Relaxed structures: Fm-3m Al(111) on P63/mmc V2AlC(0001)

1 cell of Al(111) on 1 of V2AlC(0001), with [01-1] along [11-20]; the film is strained by +2.4% and +2.4% in the plane and −1.7% along its normal. The learned potential PET-MAD placed the film on the substrate, for up to three pairs of terminations. DFT then relaxed up to 6 Å on each side of the interface, with the rest of the substrate held and the rest of the film rigid, and the same atoms of each slab alone.

The interface (Al8C2V4), relaxed in r2SCAN+rVV10:
14
Lattice="2.8797 0 0 -1.4399 2.4939 0 0 0 38.4" pbc="T T F"
Al 0.002 1.667 6.999
V 1.441 0.833 9.203
C 0 0.004 10.327
V 0 1.665 11.459
Al 1.44 0.831 13.607
V -0.009 1.668 15.759
C 2.876 0.003 16.885
V 1.439 0.833 18.005
Al 0.006 1.66 20.138
Al -1.424 2.486 22.448
Al 1.477 0.811 24.693
Al 0.038 1.642 26.95
Al -1.399 2.473 29.203
Al 1.482 0.805 31.488

The strained slab of Fm-3m Al(111) alone (Al6), relaxed in r2SCAN+rVV10:
6
Lattice="2.8797 0 0 -1.4399 2.4939 0 0 0 25.6" pbc="T T F"
Al 0 1.655 7.134
Al -1.436 2.492 9.419
Al 1.443 0.832 11.671
Al 0.003 1.663 13.928
Al 0.006 0 16.181
Al 1.447 0.826 18.466
